Relaxed structures: I4/mmm Ba4As2O(001) on Fm-3m MgS(100)

5 cells of Ba4As2O(001) on 10 of MgS(100), with [120] along [01-2]; the film is strained by +0.9% and +0.9% in the plane and −0.3% along its normal. The learned potential PET-MAD placed the film on the substrate, for up to three pairs of terminations. DFT then relaxed up to 6 Å on each side of the interface, with the rest of the substrate held and the rest of the film rigid, and the same atoms of each slab alone.

The interface (30 As, 60 Ba, 70 Mg, 15 O and 70 S atoms), relaxed in r2SCAN+rVV10:
245
Lattice="3.6629 10.9889 0 -10.9889 3.6629 0 0 0 56" pbc="T T F"
S -1.833 1.828 6.989
S -9.159 5.491 6.989
S -5.496 5.491 6.989
S -1.833 5.491 6.989
S 1.83 5.491 6.989
S -5.496 9.153 6.989
S -1.833 9.154 6.989
S 1.83 9.153 6.989
S -5.496 12.816 6.989
S -1.833 12.816 6.989
Mg -7.329 3.662 7.172
Mg -3.666 3.662 7.172
Mg -0.003 3.662 7.172
Mg -7.329 7.325 7.172
Mg -3.666 7.325 7.172
Mg -0.003 7.325 7.172
Mg -7.329 10.988 7.172
Mg -3.666 10.988 7.172
Mg -0.003 10.988 7.172
Mg 3.66 10.988 7.172
Mg -5.495 1.831 9.6
Mg -1.832 1.831 9.6
Mg -9.158 5.494 9.6
Mg -5.495 5.494 9.6
Mg -1.832 5.494 9.6
Mg 1.831 5.493 9.6
Mg -5.495 9.156 9.6
Mg -1.832 9.156 9.6
Mg 1.831 9.156 9.6
Mg -5.495 12.819 9.6
S -7.327 3.66 9.68
S -3.664 3.66 9.68
S -0.001 3.66 9.68
S -7.327 7.323 9.68
S -3.664 7.323 9.68
S -0.001 7.323 9.68
S -7.327 10.986 9.68
S -3.664 10.986 9.68
S -0.001 10.986 9.68
S 3.662 10.986 9.68
Mg 0 0 12.244
S -5.494 1.832 12.244
S -1.831 1.831 12.244
Mg -7.326 3.663 12.244
Mg -3.663 3.663 12.244
Mg 0 3.663 12.244
S -9.157 5.494 12.244
S -5.494 5.494 12.244
S -1.832 5.494 12.244
S 1.831 5.494 12.244
Mg -7.326 7.326 12.244
Mg -3.663 7.326 12.244
Mg 0 7.326 12.244
S -5.494 9.157 12.244
S -1.831 9.157 12.244
S 1.831 9.157 12.244
Mg -7.326 10.989 12.244
Mg -3.663 10.989 12.244
Mg 0 10.989 12.244
S -5.494 12.82 12.244
S 0 0 14.834
Mg -5.494 1.831 14.834
Mg -1.831 1.831 14.834
S -7.326 3.663 14.834
S -3.663 3.663 14.834
S 0 3.663 14.834
Mg -9.157 5.494 14.834
Mg -5.494 5.494 14.834
Mg -1.832 5.494 14.834
Mg 1.832 5.494 14.834
S -7.326 7.326 14.834
S -3.663 7.326 14.834
S 0 7.326 14.834
Mg -5.494 9.157 14.834
Mg -1.831 9.157 14.834
Mg 1.831 9.157 14.834
S -7.326 10.989 14.834
S -3.663 10.989 14.834
S 0 10.989 14.834
Mg -5.494 12.82 14.834
Mg 0 0 17.424
S -5.494 1.831 17.424
S -1.831 1.831 17.424
Mg -7.326 3.663 17.424
Mg -3.663 3.663 17.424
Mg 0 3.663 17.424
S -9.157 5.494 17.424
S -5.494 5.494 17.424
S -1.832 5.494 17.424
S 1.832 5.494 17.424
Mg -7.326 7.326 17.424
Mg -3.663 7.326 17.424
Mg 0 7.326 17.424
S -5.494 9.157 17.424
S -1.831 9.157 17.424
S 1.831 9.157 17.424
Mg -7.326 10.989 17.424
Mg -3.663 10.989 17.424
Mg 0 10.989 17.424
S -5.494 12.82 17.424
S -7.348 10.987 19.911
S -3.64 10.996 19.913
S -0.015 0.029 20.043
S -7.33 3.681 19.995
S -3.67 3.659 20.041
S 0.006 3.672 20.04
Mg 1.776 5.462 20.049
S -7.322 7.312 19.993
S -3.647 7.302 20.04
Mg -5.487 9.138 19.99
Mg -1.828 9.152 20.04
Mg 1.829 9.169 20.039
Mg -5.501 12.845 19.992
Mg -5.438 1.868 20.05
Mg -5.448 5.446 20.069
Mg -9.204 5.548 20.07
S -0.014 7.333 20.051
S 0.014 10.987 20.056
Mg -1.832 1.927 20.156
Mg -1.831 5.404 20.152
Mg -7.254 11.018 22.293
Mg -3.733 10.963 22.297
Mg -7.344 3.609 22.434
Mg -7.309 7.387 22.431
Mg -10.922 3.659 22.534
Mg -3.731 7.338 22.527
Mg -0.025 7.377 22.538
Mg 0.027 10.942 22.549
S -5.503 9.195 22.573
S -5.486 12.787 22.58
S 1.893 9.119 22.745
S -1.893 9.199 22.749
S -9.059 9.256 22.749
S -9.098 5.501 22.811
S -5.555 5.498 22.812
S -1.929 12.731 22.753
S -1.855 1.775 22.875
S -1.809 5.558 22.874
Mg -3.893 3.487 23.644
Mg 0.229 3.865 23.644
Ba -7.338 5.503 25.671
Ba -8.296 10.918 25.654
Ba -2.683 11.125 25.662
Ba -1.458 0.992 25.867
Ba -2.198 6.396 25.858
As -4.273 3.335 26.29
As 0.61 4.03 26.288
As -5.001 8.358 26.467
As 0.005 9.188 26.5
As -5.978 13.68 26.467
O -7.324 5.52 28.344
O -8.086 10.652 28.288
O -2.899 11.381 28.3
Ba -5.492 11.015 28.441
Ba -7.002 2.926 28.522
Ba -7.643 8.116 28.503
O -1.472 1.117 28.64
O -2.185 6.263 28.624
Ba -1.832 3.691 28.676
Ba -9.872 5.182 28.703
Ba -4.777 5.864 28.688
Ba 0.371 6.641 28.721
Ba -0.364 11.726 28.727
Ba -2.609 8.825 28.79
Ba 2.615 9.543 28.789
As -4.393 3.323 31.061
As 0.735 4.056 31.061
As -5.126 8.451 31.061
As 0.002 9.184 31.061
As -5.858 13.58 31.061
Ba -1.462 1.126 31.745
Ba -7.323 5.521 31.745
Ba -2.195 6.254 31.745
Ba -8.056 10.649 31.745
Ba -2.927 11.382 31.745
Ba -4.393 3.324 34.318
Ba 0.736 4.056 34.318
Ba -5.125 8.452 34.318
Ba 0.003 9.184 34.318
Ba -5.858 13.58 34.318
As -1.462 1.126 35.003
As -7.323 5.522 35.003
As -2.195 6.254 35.003
As -8.055 10.65 35.003
As -2.927 11.383 35.003
Ba -6.956 2.957 37.328
O -4.393 3.324 37.327
Ba -1.828 3.69 37.328
O 0.736 4.057 37.327
Ba -9.887 5.156 37.327
Ba -4.759 5.888 37.327
Ba 0.369 6.621 37.327
Ba -7.689 8.085 37.328
O -5.125 8.453 37.327
Ba -2.561 8.818 37.328
O 0.003 9.185 37.327
Ba 2.567 9.55 37.328
Ba -5.492 11.017 37.327
Ba -0.363 11.749 37.327
O -5.858 13.581 37.327
As -1.463 1.126 39.653
As -7.324 5.521 39.653
As -2.195 6.254 39.653
As -8.056 10.649 39.653
As -2.928 11.382 39.653
Ba -4.393 3.324 40.337
Ba 0.736 4.056 40.337
Ba -5.125 8.452 40.337
Ba 0.003 9.184 40.337
Ba -5.858 13.58 40.337
Ba -1.462 1.126 42.91
Ba -7.323 5.521 42.91
Ba -2.195 6.254 42.91
Ba -8.056 10.65 42.91
Ba -2.927 11.382 42.91
As -4.392 3.324 43.594
As 0.736 4.057 43.594
As -5.125 8.452 43.594
As 0.003 9.185 43.594
As -5.858 13.58 43.594
Ba -6.956 2.959 46.057
Ba -1.828 3.692 46.057
Ba -9.881 5.158 46.059
Ba -4.753 5.89 46.059
Ba 0.375 6.623 46.059
Ba -7.689 8.087 46.057
Ba -2.561 8.82 46.057
Ba 2.568 9.553 46.057
Ba -5.486 11.019 46.059
Ba -0.358 11.751 46.059
O -1.454 1.129 46.447
O -7.315 5.525 46.447
O -2.187 6.257 46.447
O -8.047 10.653 46.447
O -2.919 11.386 46.447
As -4.387 3.318 48.282
As 0.741 4.051 48.282
As -5.12 8.446 48.282
As 0.008 9.179 48.282
As -5.852 13.574 48.282
Ba -1.457 1.138 49.009
Ba -7.317 5.534 49.009
Ba -2.189 6.266 49.009
Ba -8.05 10.662 49.009
Ba -2.922 11.395 49.009

The strained slab of I4/mmm Ba4As2O(001) alone (30 As, 60 Ba and 15 O atoms), relaxed in r2SCAN+rVV10:
105
Lattice="3.6629 10.9889 0 -10.9889 3.6629 0 0 0 38.4" pbc="T T F"
Ba -1.445 1.132 7.572
Ba -7.321 5.535 7.572
Ba -2.183 6.264 7.573
Ba -8.05 10.658 7.574
Ba -2.925 11.378 7.571
As -4.388 3.324 8.246
As 0.74 4.054 8.245
As -5.122 8.454 8.245
As 0.004 9.179 8.245
As -5.859 13.58 8.245
O -1.456 1.128 10.124
O -7.319 5.525 10.123
O -2.189 6.257 10.125
O -8.051 10.652 10.127
O -2.923 11.383 10.122
Ba -6.954 2.96 10.469
Ba -1.827 3.691 10.473
Ba -9.882 5.157 10.481
Ba -4.754 5.889 10.471
Ba 0.373 6.62 10.477
Ba -7.685 8.089 10.479
Ba -2.558 8.821 10.48
Ba 2.565 9.554 10.477
Ba -5.489 11.021 10.476
Ba -0.36 11.753 10.469
As -4.388 3.324 12.939
As 0.74 4.056 12.939
As -5.12 8.452 12.939
As 0.008 9.185 12.939
As -5.853 13.58 12.939
Ba -1.457 1.126 13.623
Ba -7.318 5.522 13.623
Ba -2.189 6.254 13.623
Ba -8.05 10.65 13.623
Ba -2.922 11.383 13.623
Ba -4.387 3.324 16.196
Ba 0.741 4.057 16.196
Ba -5.12 8.452 16.196
Ba 0.008 9.185 16.196
Ba -5.852 13.581 16.196
As -1.457 1.127 16.88
As -7.317 5.522 16.88
As -2.189 6.255 16.88
As -8.05 10.65 16.88
As -2.922 11.383 16.88
Ba -6.951 2.958 19.206
O -4.387 3.325 19.205
Ba -1.823 3.69 19.206
O 0.741 4.057 19.205
Ba -9.882 5.156 19.205
Ba -4.753 5.889 19.205
Ba 0.375 6.622 19.205
Ba -7.684 8.086 19.206
O -5.12 8.453 19.205
Ba -2.556 8.818 19.206
O 0.008 9.186 19.205
Ba 2.573 9.551 19.206
Ba -5.486 11.017 19.205
Ba -0.358 11.75 19.205
O -5.852 13.581 19.205
As -1.457 1.126 21.531
As -7.318 5.522 21.531
As -2.19 6.254 21.531
As -8.051 10.65 21.531
As -2.923 11.382 21.531
Ba -4.387 3.324 22.215
Ba 0.741 4.057 22.215
Ba -5.12 8.452 22.215
Ba 0.008 9.185 22.215
Ba -5.852 13.58 22.215
Ba -1.457 1.127 24.788
Ba -7.317 5.522 24.788
Ba -2.189 6.255 24.788
Ba -8.05 10.65 24.788
Ba -2.922 11.383 24.788
As -4.387 3.325 25.472
As 0.741 4.057 25.472
As -5.12 8.453 25.472
As 0.008 9.185 25.472
As -5.852 13.581 25.472
Ba -6.951 2.96 27.935
Ba -1.823 3.692 27.935
Ba -9.876 5.158 27.937
Ba -4.748 5.891 27.937
Ba 0.38 6.623 27.937
Ba -7.683 8.088 27.935
Ba -2.555 8.82 27.935
Ba 2.573 9.553 27.935
Ba -5.48 11.019 27.937
Ba -0.352 11.752 27.937
O -1.448 1.13 28.325
O -7.309 5.525 28.325
O -2.181 6.258 28.325
O -8.042 10.653 28.325
O -2.914 11.386 28.325
As -4.382 3.318 30.16
As 0.746 4.051 30.16
As -5.114 8.447 30.16
As 0.014 9.179 30.16
As -5.847 13.575 30.16
Ba -1.451 1.139 30.887
Ba -7.312 5.534 30.887
Ba -2.184 6.267 30.887
Ba -8.044 10.663 30.887
Ba -2.916 11.395 30.887
